Relaxed surfaces of TaAu12 (Im-3)

Miller indices refer to the conventional cell with roughly a = 7.8 Å. A slab's termination, or an adsorbate's site, needn't be the most stable one. Unless it was free, the lattice is the bulk crystal's, which may come from another functional.

A (110) slab (48 Au and 4 Ta atoms), relaxed in r2SCAN:
52
Lattice="7.7707 0 0 0 10.9895 0 0 0 25.9658" pbc="T T F"
Au 0 4.926 7.659
Au 0 0.72 7.906
Au 2.489 1.69 8.548
Au 5.281 1.69 8.548
Au 1.469 7.169 8.568
Au 6.301 7.169 8.568
Au 1.653 9.908 9.06
Au 6.117 9.908 9.06
Au 2.439 4.491 9.166
Au 5.332 4.491 9.166
Au 3.885 8.278 9.43
Au 0 2.855 9.596
Ta 0 5.535 10.234
Ta 3.885 10.975 10.161
Au 3.885 2.729 10.869
Au 0 8.28 10.898
Au 1.454 0.947 11.267
Au 6.317 0.947 11.267
Au 2.431 6.476 11.259
Au 5.34 6.476 11.259
Au 1.413 3.782 11.949
Au 6.358 3.782 11.949
Au 2.469 9.283 11.908
Au 5.302 9.283 11.908
Au 3.885 0.73 12.876
Au 0 6.264 12.923
Au 3.885 4.726 13.042
Au 0 10.26 13.09
Au 2.473 7.208 14.016
Au 5.298 7.208 14.016
Au 1.417 1.706 14.058
Au 6.354 1.706 14.058
Au 1.454 4.513 14.707
Au 6.316 4.513 14.707
Au 2.432 10.042 14.699
Au 5.339 10.042 14.699
Au 3.885 2.71 15.067
Au 0 8.261 15.097
Ta 3.885 5.455 15.731
Ta 0 0.015 15.805
Au 3.885 8.135 16.37
Au 0 2.712 16.535
Au 1.446 6.498 16.8
Au 6.324 6.498 16.8
Au 2.232 1.081 16.905
Au 5.539 1.081 16.905
Au 2.416 3.821 17.398
Au 5.355 3.821 17.398
Au 1.396 9.299 17.418
Au 6.375 9.299 17.418
Au 3.885 10.27 18.06
Au 3.885 6.063 18.307

A (110) slab (24 Au and 2 Ta atoms), relaxed in r2SCAN with the first 10 atoms held:
26
Lattice="6.7296 0 0 -2.2432 6.3448 0 0 0 24.891" pbc="T T F"
Au 2.825 1.032 10.871
Au 4.455 3.338 10.871
Au 1.662 3.584 11.87
Au -1.662 5.934 11.946
Au -0.582 2.141 12.945
Au 2.274 6.179 12.945
Au 2.212 1.399 13.657
Au 3.905 3.793 13.657
Au -0.031 4.781 13.943
Ta 0 0 14.655
Au 0.02 2.99 7.589
Au 1.674 5.33 7.589
Au 1.666 0.67 8.099
Au 4.41 4.551 8.099
Au 4.368 1.67 8.268
Ta 2.253 3.165 9.108
Au -0.007 4.764 9.887
Au 0.014 1.754 10.179
Au 2.837 5.746 10.179
Au 4.541 1.548 15.334
Au 0.477 2.577 15.692
Au 2.216 5.036 15.692
Au 2.19 0.157 16.412
Au 5.068 4.228 16.412
Au 2.832 2.756 17.071
Au 6.229 0.354 17.262

A (310) slab (60 Au and 5 Ta atoms), relaxed in r2SCAN with the first 19 atoms held:
65
Lattice="7.7707 0 0 -3.8854 12.2866 0 0 0 25.8784" pbc="T T F"
Au 2.419 6.254 10.928
Au 5.351 6.254 10.928
Au 0 2.173 11.056
Au 3.885 2.742 12.365
Au -2.419 10.947 12.493
Au 2.419 10.947 12.493
Au 0 6.763 12.587
Au 1.412 4.15 12.777
Au 6.359 4.15 12.777
Ta 3.885 0 12.939
Au -2.473 8.137 13.101
Au 2.473 8.137 13.101
Au 3.885 5.523 13.292
Au 1.466 1.34 13.386
Au 6.305 1.34 13.386
Au 0 9.545 13.514
Au 3.885 10.114 14.822
Au -1.466 6.032 14.95
Au 1.466 6.032 14.95
Au 0.001 0.322 7.705
Au 3.888 7.066 7.684
Au -1.532 8.538 7.669
Au 1.536 8.537 7.669
Au 3.887 4.195 7.792
Au 2.474 1.722 7.916
Au 5.297 1.721 7.915
Au -1.442 5.742 8.153
Au 1.447 5.741 8.153
Ta 3.887 9.833 8.166
Au -1.466 11.244 8.214
Au 1.469 11.243 8.209
Au 0 3.2 8.254
Au 0.003 7.68 9.928
Au 2.367 3.587 10.057
Au 5.403 3.586 10.059
Au 3.886 11.621 10.27
Ta 0 4.949 10.414
Au -2.485 9.033 10.362
Au 2.494 9.031 10.362
Au 2.479 0.75 10.637
Au 5.292 0.747 10.636
Au 0.002 10.503 10.73
Au 3.883 1.783 15.149
Au -1.407 11.54 15.242
Au 1.406 11.537 15.242
Au 1.391 3.255 15.517
Au 6.371 3.253 15.517
Ta 3.886 7.338 15.465
Au -0.001 0.666 15.608
Au -1.518 8.701 15.82
Au 1.518 8.699 15.821
Au 3.883 4.607 15.95
Au 3.886 9.087 17.625
Au 2.417 1.044 17.669
Au 5.352 1.043 17.664
Ta -0.002 2.454 17.712
Au 2.438 6.545 17.725
Au 5.327 6.544 17.725
Au -1.412 10.566 17.964
Au 1.412 10.565 17.962
Au -0.002 8.091 18.087
Au 2.349 3.75 18.21
Au 5.417 3.748 18.209
Au -0.003 5.22 18.194
Au 3.885 11.965 18.173

A (211) slab (48 Au and 4 Ta atoms), relaxed in r2SCAN:
52
Lattice="6.7296 0 0 0 10.9895 0 0 0 29.5209" pbc="T T F"
Au 6.267 6.511 7.709
Au 0.632 3.933 8.034
Au 2.356 6.167 8.61
Au 4.601 4.486 8.792
Au 0.586 8.174 9.681
Au 4.58 7.26 9.961
Ta 0.108 5.498 10.123
Au 6.223 2.711 10.329
Au 2.319 3.733 10.265
Au 1.689 1.007 10.526
Au 2.783 9.355 10.826
Au 4.385 0.731 11.43
Au 2.322 6.517 11.504
Au 6.665 10.043 11.61
Au 4.653 4.706 11.702
Au 6.198 7.212 12.266
Au 0.666 4.533 12.653
Au 2.858 2.727 12.831
Au 6.665 1.702 12.879
Ta 2.159 10.985 13.003
Au 4.383 9.274 13.199
Au 1.687 8.299 13.607
Au 3.966 6.489 13.891
Au 5.181 3.78 14.344
Au 4.38 0.964 14.473
Au 6.685 10.268 14.601
Au 0.045 6.216 14.92
Au 2.35 4.53 15.048
Au 1.549 1.715 15.176
Au 2.764 9.995 15.63
Au 5.043 8.186 15.914
Au 2.347 7.21 16.322
Ta 4.57 5.499 16.518
Au 0.065 3.793 16.642
Au 3.872 2.767 16.69
Au 6.064 0.961 16.868
Au 0.532 9.273 17.255
Au 2.076 0.789 17.819
Au 0.064 6.441 17.911
Au 4.408 9.968 18.017
Au 2.345 4.764 18.091
Au 3.946 7.13 18.695
Au 5.04 4.488 18.995
Au 0.507 2.783 19.191
Au 4.411 1.762 19.256
Ta 6.621 10.986 19.398
Au 2.15 9.224 19.56
Au 6.143 8.31 19.839
Au 2.129 1.009 20.729
Au 4.373 10.317 20.911
Au 6.098 1.562 21.487
Au 0.463 9.973 21.812

A (111) slab (60 Au and 5 Ta atoms), relaxed in r2SCAN:
65
Lattice="10.9895 0 0 5.4947 9.5172 0 0 0 25.0359" pbc="T T F"
Au 12.078 3.934 7.619
Au 8.357 6.608 7.619
Au 12.533 8.493 7.619
Au 10.532 1.592 7.911
Au 15.334 8.325 7.911
Au 7.102 9.117 7.911
Au 6.021 1.605 8.031
Au 3.874 3.5 8.031
Au 6.589 4.412 8.031
Au 9.355 4.088 8.107
Au 13.761 6.057 8.107
Au 9.853 8.889 8.107
Ta 10.989 6.345 8.247
Au 8.273 0.551 9.6
Au 1.836 2.077 9.6
Au 6.376 6.889 9.6
Ta 0 0 10.089
Au 4.516 1.729 10.344
Au 7.234 3.046 10.344
Au 4.735 4.742 10.344
Au 11.653 4.802 10.398
Au 9.321 6.542 10.398
Au 11.994 7.691 10.398
Au 10.005 2.576 10.739
Au 14.746 7.377 10.739
Au 8.218 9.082 10.739
Au 6.513 0.595 11.969
Au 2.753 3.579 11.969
Au 7.218 5.343 11.969
Au 9.282 0.185 12.333
Au 1.014 1.386 12.333
Au 6.189 7.946 12.333
Ta 5.495 3.172 12.518
Au 9.976 4.958 12.703
Au 12.697 6.16 12.703
Au 10.296 7.916 12.703
Au 3.772 1.002 13.067
Au 8.236 2.766 13.067
Au 4.476 5.75 13.067
Au 11.974 3.769 14.296
Au 8.266 6.78 14.296
Au 12.728 8.485 14.296
Au 10.326 1.543 14.638
Au 15.48 8.171 14.638
Au 7.163 9.32 14.638
Au 6.255 1.603 14.692
Au 3.756 3.299 14.692
Au 6.474 4.615 14.692
Ta 10.989 6.345 14.947
Au 9.154 4.268 15.435
Au 13.706 5.794 15.435
Au 10.109 8.973 15.435
Ta 0 0 16.789
Au 8.218 0.288 16.929
Au 1.635 2.257 16.929
Au 6.632 6.973 16.929
Au 4.4 1.932 17.005
Au 7.116 2.845 17.005
Au 4.968 4.74 17.005
Au 11.447 4.753 17.125
Au 9.382 6.745 17.125
Au 12.14 7.537 17.125
Au 9.901 2.411 17.417
Au 14.94 7.369 17.417
Au 8.127 9.254 17.417
